Relaxed point defects in C2Be4AlN (P3m1)

Each is one defect in a periodic cell, named by the atoms that it adds and removes. Nearby atoms may have rearranged, and its site needn't be the most stable one. Unless it was free, the lattice is the bulk crystal's, which may come from another functional.

One interstitial H atom (Al12Be48C24HN12, charge +1), loosely relaxed in r2SCAN+rVV10:
97
Lattice="6.1004 0 -7.6227 -3.0502 5.2831 -7.6227 3.0502 5.2831 7.6227" pbc="T T T"
C 3.053 5.287 -15.222
Be 3.042 5.275 -13.392
H 4.578 4.895 -10.079
N 4.574 5.925 -9.979
N 3.031 3.514 -9.937
N 1.503 6.165 -9.932
Be 4.576 2.614 -9.564
Be -0.018 5.282 -9.58
Be 2.895 5.24 -9.527
Be 4.574 8.232 -9.481
Be 4.575 6.162 -8.271
Be 3.046 3.501 -8.243
Be 1.491 6.182 -8.236
C 4.574 7.924 -7.652
C 1.526 2.643 -7.6
C 4.576 2.64 -7.605
C -0.001 5.289 -7.596
C 3.042 5.286 -7.616
Be 3.047 1.757 -7.013
Be 6.103 1.759 -7.016
Be -1.511 4.412 -7.006
Be 1.522 4.403 -7.02
Be 4.576 4.405 -7.029
Be 3.04 7.043 -7.032
Be 6.109 7.045 -7.034
Be -0.009 7.054 -7.011
Be 4.572 9.696 -7.029
Be 1.532 2.642 -5.766
Be 4.574 2.645 -5.768
Be 0.013 5.28 -5.765
Be 3.049 5.283 -5.774
Be 6.104 5.288 -5.776
Be 1.526 7.93 -5.765
Be 4.571 7.923 -5.783
C 3.051 1.764 -5.098
C 6.098 1.767 -5.096
C -1.524 4.4 -5.096
C 1.528 4.406 -5.099
C 4.576 4.407 -5.109
C 3.053 7.048 -5.113
C 6.098 7.045 -5.115
C 0.003 7.051 -5.093
C 4.574 9.684 -5.109
Al -1.525 6.179 -4.193
Al 4.569 0.883 -4.135
Al 0.011 3.515 -4.136
Al 3.053 3.526 -4.133
Al 6.097 3.531 -4.137
Al 1.534 6.167 -4.134
Al 4.575 6.167 -4.139
Al 3.051 8.806 -4.135
Al 6.089 8.794 -4.142
N 1.523 0.883 -2.31
N 0.018 3.517 -2.31
N 3.058 3.523 -2.313
N 6.104 3.533 -2.31
N 1.548 6.168 -2.31
N 4.575 6.166 -2.317
N 7.623 6.169 -2.312
N -0.008 8.818 -2.308
N 3.043 8.807 -2.315
Be 1.538 2.631 -1.954
Be 4.563 2.64 -1.951
Be 3.068 5.282 -1.958
Be 6.092 5.313 -1.953
Be 1.537 7.926 -1.952
Be 4.563 7.913 -1.958
Be 0.157 5.242 -1.903
Be 1.528 0.884 -0.625
Be 0.005 3.503 -0.619
Be 3.048 3.53 -0.631
Be 6.047 3.543 -0.608
Be 1.562 6.186 -0.614
Be 4.573 6.169 -0.629
Be 7.623 6.164 -0.625
Be 0.051 8.827 -0.608
Be 3.055 8.811 -0.631
C 1.525 2.645 0.024
C 4.567 2.648 0.023
C 0.01 5.288 0.006
C 3.053 5.29 0.025
C 6.095 5.286 0.022
C 1.533 7.932 0.02
Be 1.532 4.411 0.601
Be 4.56 4.415 0.617
Be 3.061 7.054 0.612
Be 1.523 2.665 1.849
Be 3.049 5.293 1.861
Be 6.096 5.283 1.859
Be 1.527 7.927 1.854
C 1.524 4.409 2.525
C 4.574 4.406 2.528
C 3.05 7.047 2.525
Al 3.05 3.53 3.489
Al 1.523 6.169 3.488
Al 4.575 6.168 3.493
Be 3.056 5.314 5.67

One interstitial H atom (Al12Be48C24HN12, charge -1), loosely relaxed in r2SCAN+rVV10:
97
Lattice="6.1004 0 -7.6227 -3.0502 5.2831 -7.6227 3.0502 5.2831 7.6227" pbc="T T T"
Be 3.069 5.284 -13.383
H 4.592 7.915 -11.216
N 3.059 3.503 -9.925
N 4.588 6.07 -9.899
N 1.55 6.161 -9.932
Be 4.591 7.918 -9.745
Be 4.588 2.626 -9.569
Be 0.025 5.277 -9.568
Be 3.082 5.256 -9.565
Be 1.556 6.159 -8.252
Be 3.066 3.511 -8.242
Be 4.591 6.174 -8.247
C 1.542 2.634 -7.586
C 4.586 2.636 -7.603
C -3.035 5.273 -7.596
C 0.017 5.27 -7.603
C 3.062 5.273 -7.582
C 1.544 7.918 -7.596
C 4.591 7.917 -7.568
Be 6.101 1.743 -7.023
Be 3.069 1.752 -7.006
Be -1.514 4.393 -7.01
Be 1.541 4.397 -7.006
Be 4.593 4.4 -7.01
Be 0.033 7.028 -7.025
Be 3.072 7.04 -7.004
Be 6.11 7.038 -7.004
Be 4.593 9.671 -7.004
Be 4.602 2.636 -5.76
Be 0.009 5.282 -5.76
Be 3.071 5.272 -5.751
Be 6.124 5.267 -5.76
Be 1.531 7.915 -5.761
Be 1.542 2.633 -5.75
Be 4.592 7.916 -5.74
C 6.092 1.738 -5.152
C 0.04 7.021 -5.153
C 3.063 1.753 -5.086
C -1.51 4.414 -5.081
C 1.544 4.391 -5.087
C 4.61 4.385 -5.081
C 3.069 7.032 -5.082
C 6.12 7.038 -5.081
C 4.587 9.676 -5.081
Al 4.596 0.876 -4.13
Al 0.011 3.525 -4.122
Al 3.079 3.514 -4.122
Al 6.207 3.465 -4.105
Al 4.599 6.146 -4.12
Al 1.538 6.156 -4.131
Al -1.508 6.257 -4.102
Al 3.054 8.794 -4.119
Al 6.122 8.807 -4.12
N 1.551 0.881 -2.306
N 0.016 3.502 -2.305
N 3.056 3.522 -2.306
N 6.049 3.557 -2.277
N 7.64 6.147 -2.309
N 1.533 6.163 -2.309
N 4.585 6.168 -2.302
N 0.088 8.837 -2.276
N 3.08 8.799 -2.301
Be 4.592 7.917 -1.951
Be 1.541 2.635 -1.949
Be 4.589 2.658 -1.941
Be -0.002 5.259 -1.941
Be 3.061 5.283 -1.948
Be 6.094 5.269 -1.942
Be 1.549 7.941 -1.942
Be 1.545 0.872 -0.626
Be 0.013 3.513 -0.625
Be 3.067 3.52 -0.626
Be 6.132 3.506 -0.624
Be 7.638 6.143 -0.629
Be 1.532 6.167 -0.629
Be 4.589 6.16 -0.62
Be 0.002 8.789 -0.624
Be 3.071 8.8 -0.619
C 1.541 2.634 0.01
C 0.015 5.277 0.027
C 3.071 5.28 0.019
C 6.118 5.28 0.04
C 1.545 7.914 0.04
Be 1.541 4.414 0.598
Be 4.596 4.391 0.612
Be 3.066 7.035 0.616
Be 1.542 2.633 1.806
Be 3.066 5.267 1.862
Be 6.113 5.273 1.87
Be 1.542 7.919 1.87
C 1.545 4.424 2.471
C 4.576 4.383 2.541
C 3.069 7.04 2.537
Al 2.978 3.463 3.519
Al 1.544 6.148 3.494
Al 4.587 6.146 3.501
Be 3.091 5.266 5.682
